Relaxed surfaces of Sb2SeSnGa4 (I-4)

Miller indices refer to the conventional cell with roughly a = 6.0 Å, c = 12.1 Å. A slab's termination, or an adsorbate's site, needn't be the most stable one. Unless it was free, the lattice is the bulk crystal's, which may come from another functional.

A (211) slab (16 Ga, 8 Sb, 4 Se and 4 Sn atoms), relaxed in r2SCAN+rVV10 with the first 12 atoms held:
32
Lattice="7.3529 0 0 -0.1772 11.3074 0 0 0 24.6096" pbc="T T F"
Sn 1.166 2.409 10.452
Ga 6.086 3.228 10.728
Se 7.176 9.675 11.114
Ga 4.725 10.419 11.448
Sb 6.009 5.634 11.776
Ga 3.545 6.45 12.171
Sb 4.843 1.593 12.439
Ga 2.328 2.439 12.758
Sn 3.499 8.859 13.101
Ga 1.066 9.678 13.378
Se 2.333 4.818 13.763
Ga 7.235 5.562 14.097
Sb 7.091 10.878 7.127
Sn 6.55 7.961 7.256
Ga 5.182 0.715 8.154
Se 4.997 3.183 8.434
Ga 4.213 8.036 8.458
Ga 2.81 3.947 9.234
Sb 3.29 10.401 9.176
Ga 0.815 11.299 9.494
Sb 2.414 6.502 9.733
Ga 7.024 7.359 9.886
Sb 1.073 0.849 14.421
Ga 5.92 1.754 14.876
Sb 7.158 8.059 14.97
Ga 4.668 8.827 15.511
Ga 4.052 5.211 15.693
Ga 2.484 10.918 16.067
Sn 6.358 4.026 16.169
Se 4.847 11.221 16.394
Ga 1.82 8.586 16.558
Sb 3.742 7.171 17.456

A (121) slab (16 Ga, 8 Sb, 4 Se and 4 Sn atoms), relaxed in r2SCAN+rVV10 with the first 12 atoms held:
32
Lattice="7.3529 0 0 0.1772 11.3074 0 0 0 24.4999" pbc="T T F"
Ga 6.141 1.674 10.444
Sb 3.676 0.816 10.737
Ga 5.025 5.684 11.031
Sb 2.51 4.857 11.399
Ga 3.777 9.675 11.683
Sn 1.344 8.898 12.061
Ga 2.45 2.396 12.439
Se 7.353 1.632 12.724
Ga 1.298 6.532 13.093
Sb 6.186 5.673 13.386
Ga 0.182 10.541 13.68
Sb 5.02 9.715 14.048
Se 2.341 3.367 7.532
Sb 1.063 7.424 7.679
Ga 4.348 4.704 7.992
Ga 3.511 7.036 8.339
Sb 7.062 0.088 8.51
Ga 1.992 1.297 8.818
Ga 1.249 5.123 9.045
Sn 6.311 4.039 9.449
Ga 0.295 8.996 9.67
Se 5.001 8.103 10.071
Ga 6.201 3.265 14.447
Sn 3.719 2.433 14.773
Ga 5.204 7.273 15.232
Se 2.611 6.586 15.276
Ga 3.294 11.261 15.326
Ga 2.094 4.211 15.798
Sb 0.979 10.638 16.266
Ga 0.747 7.975 16.384
Sb 7.184 3.749 16.904
Sn 6.27 6.48 17.58
